Relaxed structures from a DFT study of Zn on Si's site next to interstitial O in Si (Fd-3m)

They can include metastable forms, forms that only their symmetry keeps from distorting, and reference structures, such as a clean host or a free molecule. Many lattices were held, and may come from another functional. Learned potentials proposed many of the starting structures, and made any amorphous part.

A supercell with the defect (1 O, 63 Si and 1 Zn atoms), relaxed in r2SCAN:
65
Lattice="10.8884 0 0 0 0 10.8885 0 -10.8885 0" pbc="T T T"
Si 0.674 -10.233 0.669
Si 6.127 -10.189 0.671
Si 3.344 -7.523 0.746
Si 8.822 -7.492 0.669
Si 0.644 -4.823 0.745
Si 6.154 -4.703 0.747
Si 3.463 -2.013 0.747
Si 8.866 -2.039 0.671
Si 10.188 -8.867 2.018
Si 4.771 -8.842 2.04
Si 7.487 -6.131 2.042
Si 10.213 -3.395 2.039
Si 2.035 -0.68 2.042
Si 7.502 -0.664 2.024
Si 2.003 -6.164 2.115
Si 4.805 -3.362 2.125
Si 3.404 -10.205 3.367
Si 8.845 -10.21 3.413
Si 0.633 -7.534 3.432
Si 6.115 -7.479 3.411
Si 3.401 -4.766 3.413
Si 8.85 -4.763 3.366
Si 0.688 -2.052 3.411
Si 6.171 -1.996 3.446
Si 2.025 -8.909 4.738
Si 10.146 -6.141 4.737
Si 7.557 -3.387 4.739
Si 4.779 -0.609 4.74
Si 7.48 -8.84 4.769
Si 4.762 -6.115 4.773
Si 2.052 -3.405 4.773
Si 10.215 -0.687 4.769
Si 3.367 -7.533 6.062
Si 0.632 -4.798 6.062
Si 6.181 -4.721 6.058
Si 3.446 -1.985 6.058
Si 0.682 -10.241 6.154
Si 6.118 -10.172 6.154
Si 8.814 -7.484 6.154
Si 8.882 -2.048 6.154
Si 4.928 -3.238 7.329
Si 1.881 -6.284 7.352
Si 10.187 -8.868 7.491
Si 4.734 -8.801 7.497
Si 7.449 -6.091 7.493
Si 10.254 -3.432 7.497
Si 2.075 -0.717 7.493
Si 7.504 -0.662 7.483
Zn 3.41 -4.755 8.043
Si 3.403 -10.208 8.848
Si 8.843 -10.212 8.849
Si 8.847 -4.764 8.848
Si 6.162 -2.004 8.848
Si 0.636 -7.531 8.861
Si 5.965 -7.319 8.877
Si 0.847 -2.202 8.877
O 3.412 -4.757 10.082
Si 2.032 -8.86 10.208
Si 7.42 -8.782 10.177
Si 10.195 -6.135 10.207
Si 7.497 -3.392 10.204
Si 4.775 -0.669 10.204
Si 10.272 -0.747 10.177
Si 2.211 -3.574 10.45
Si 4.595 -5.956 10.451

A supercell with the defect (1 O, 63 Si and 1 Zn atoms), relaxed in HSE06:
65
Lattice="10.8884 0 0 0 0 10.8885 0 -10.8885 0" pbc="T T T"
Si 0.673 -10.234 0.671
Si 6.128 -10.187 0.672
Si 3.341 -7.522 0.747
Si 8.821 -7.494 0.67
Si 0.644 -4.825 0.748
Si 6.15 -4.7 0.749
Si 8.867 -2.039 0.672
Si 3.466 -2.015 0.75
Si 10.187 -8.868 2.02
Si 4.772 -8.839 2.039
Si 7.484 -6.132 2.041
Si 10.215 -3.394 2.04
Si 2.035 -0.682 2.042
Si 7.503 -0.663 2.023
Si 2.001 -6.165 2.119
Si 4.806 -3.361 2.13
Si 3.403 -10.205 3.361
Si 8.844 -10.211 3.415
Si 0.631 -7.536 3.435
Si 6.114 -7.477 3.414
Si 3.4 -4.767 3.415
Si 8.85 -4.764 3.361
Si 0.689 -2.053 3.414
Si 6.172 -1.994 3.447
Si 2.026 -8.912 4.735
Si 10.142 -6.14 4.735
Si 7.562 -3.387 4.736
Si 4.78 -0.604 4.736
Si 7.48 -8.839 4.77
Si 4.761 -6.114 4.776
Si 2.053 -3.406 4.776
Si 10.216 -0.688 4.771
Si 3.365 -7.539 6.061
Si 0.628 -4.802 6.06
Si 6.186 -4.718 6.055
Si 3.449 -1.981 6.054
Si 0.683 -10.242 6.155
Si 6.118 -10.171 6.156
Si 8.813 -7.484 6.155
Si 8.883 -2.049 6.156
Si 1.872 -6.294 7.344
Si 4.943 -3.224 7.32
Si 10.187 -8.868 7.49
Si 4.732 -8.8 7.499
Si 7.448 -6.09 7.493
Si 10.255 -3.434 7.498
Si 2.077 -0.719 7.492
Si 7.507 -0.66 7.482
Zn 3.412 -4.75 8.026
Si 8.844 -10.211 8.849
Si 3.403 -10.209 8.85
Si 0.634 -7.534 8.862
Si 5.961 -7.316 8.878
Si 8.847 -4.765 8.85
Si 0.85 -2.205 8.877
Si 6.168 -1.999 8.851
O 3.403 -4.759 10.071
Si 2.031 -8.862 10.209
Si 7.419 -8.781 10.175
Si 10.195 -6.136 10.209
Si 7.499 -3.392 10.206
Si 4.776 -0.669 10.206
Si 10.273 -0.747 10.175
Si 4.587 -5.95 10.453
Si 2.213 -3.576 10.454

A supercell with the defect (1 O, 63 Si and 1 Zn atoms), relaxed in PBEsol:
65
Lattice="10.8884 0 0 0 0 10.8885 0 -10.8885 0" pbc="T T T"
Si 0.67 -10.236 0.667
Si 6.13 -10.186 0.67
Si 3.343 -7.527 0.744
Si 8.818 -7.496 0.667
Si 0.64 -4.823 0.744
Si 6.155 -4.703 0.746
Si 3.464 -2.011 0.745
Si 8.868 -2.036 0.67
Si 10.186 -8.869 2.015
Si 4.776 -8.839 2.039
Si 7.485 -6.136 2.042
Si 10.216 -3.39 2.038
Si 2.031 -0.681 2.042
Si 7.501 -0.665 2.022
Si 2.002 -6.164 2.113
Si 4.806 -3.361 2.126
Si 3.403 -10.202 3.361
Si 8.844 -10.211 3.414
Si 0.631 -7.536 3.432
Si 6.113 -7.477 3.417
Si 3.4 -4.767 3.409
Si 8.852 -4.763 3.36
Si 0.691 -2.054 3.417
Si 6.172 -1.994 3.449
Si 2.024 -8.91 4.737
Si 10.144 -6.142 4.736
Si 7.562 -3.388 4.737
Si 4.779 -0.604 4.738
Si 7.48 -8.841 4.77
Si 4.76 -6.11 4.777
Si 2.057 -3.407 4.778
Si 10.215 -0.687 4.77
Si 3.368 -7.531 6.063
Si 0.634 -4.797 6.062
Si 6.184 -4.719 6.057
Si 3.448 -1.982 6.057
Si 0.682 -10.241 6.156
Si 6.117 -10.172 6.157
Si 8.814 -7.484 6.156
Si 8.883 -2.049 6.156
Si 4.937 -3.229 7.329
Si 1.874 -6.291 7.359
Si 10.186 -8.869 7.491
Si 4.735 -8.798 7.498
Si 7.447 -6.094 7.493
Si 10.257 -3.431 7.498
Si 2.073 -0.719 7.493
Si 7.502 -0.664 7.481
Zn 3.413 -4.75 8.036
Si 3.402 -10.208 8.845
Si 8.841 -10.214 8.849
Si 8.848 -4.764 8.845
Si 0.63 -7.537 8.871
Si 5.961 -7.315 8.88
Si 0.851 -2.206 8.88
Si 6.167 -2.001 8.858
O 3.411 -4.756 10.08
Si 2.032 -8.866 10.209
Si 7.417 -8.781 10.169
Si 10.19 -6.135 10.209
Si 7.502 -3.394 10.206
Si 4.773 -0.665 10.206
Si 10.274 -0.749 10.169
Si 4.598 -5.962 10.447
Si 2.204 -3.569 10.446

A supercell with the defect (1 O, 63 Si and 1 Zn atoms), relaxed in RPBE:
65
Lattice="10.8884 0 0 0 0 10.8885 0 -10.8885 0" pbc="T T T"
Si 0.67 -10.237 0.669
Si 6.13 -10.186 0.671
Si 3.345 -7.526 0.747
Si 8.819 -7.496 0.669
Si 0.64 -4.821 0.747
Si 6.155 -4.706 0.748
Si 3.461 -2.011 0.748
Si 8.868 -2.036 0.671
Si 10.186 -8.869 2.017
Si 4.776 -8.84 2.041
Si 7.485 -6.136 2.044
Si 10.215 -3.39 2.041
Si 2.03 -0.681 2.044
Si 7.502 -0.664 2.023
Si 2.002 -6.164 2.115
Si 4.804 -3.362 2.126
Si 3.403 -10.203 3.36
Si 8.844 -10.211 3.416
Si 0.631 -7.536 3.432
Si 6.114 -7.478 3.418
Si 3.4 -4.767 3.412
Si 8.852 -4.764 3.36
Si 0.689 -2.053 3.419
Si 6.171 -1.995 3.447
Si 2.024 -8.912 4.736
Si 10.142 -6.142 4.735
Si 7.563 -3.387 4.735
Si 4.78 -0.603 4.735
Si 7.48 -8.841 4.773
Si 4.76 -6.112 4.779
Si 2.055 -3.407 4.779
Si 10.214 -0.687 4.773
Si 3.367 -7.537 6.061
Si 0.629 -4.799 6.061
Si 6.188 -4.719 6.055
Si 3.448 -1.978 6.056
Si 0.682 -10.24 6.158
Si 6.117 -10.173 6.158
Si 8.815 -7.484 6.157
Si 8.882 -2.049 6.157
Si 1.863 -6.302 7.348
Si 4.954 -3.213 7.317
Si 10.187 -8.868 7.494
Si 4.734 -8.8 7.499
Si 7.448 -6.093 7.494
Si 10.255 -3.432 7.499
Si 2.073 -0.718 7.495
Si 7.504 -0.663 7.484
Zn 3.414 -4.748 7.99
Si 3.403 -10.208 8.848
Si 8.847 -4.764 8.848
Si 8.843 -10.212 8.851
Si 0.631 -7.536 8.874
Si 5.963 -7.318 8.88
Si 0.848 -2.203 8.88
Si 6.169 -1.998 8.862
O 3.411 -4.756 10.073
Si 2.033 -8.865 10.213
Si 7.418 -8.782 10.17
Si 10.19 -6.134 10.213
Si 7.501 -3.395 10.21
Si 4.772 -0.666 10.21
Si 10.273 -0.748 10.17
Si 4.602 -5.966 10.446
Si 2.2 -3.565 10.445
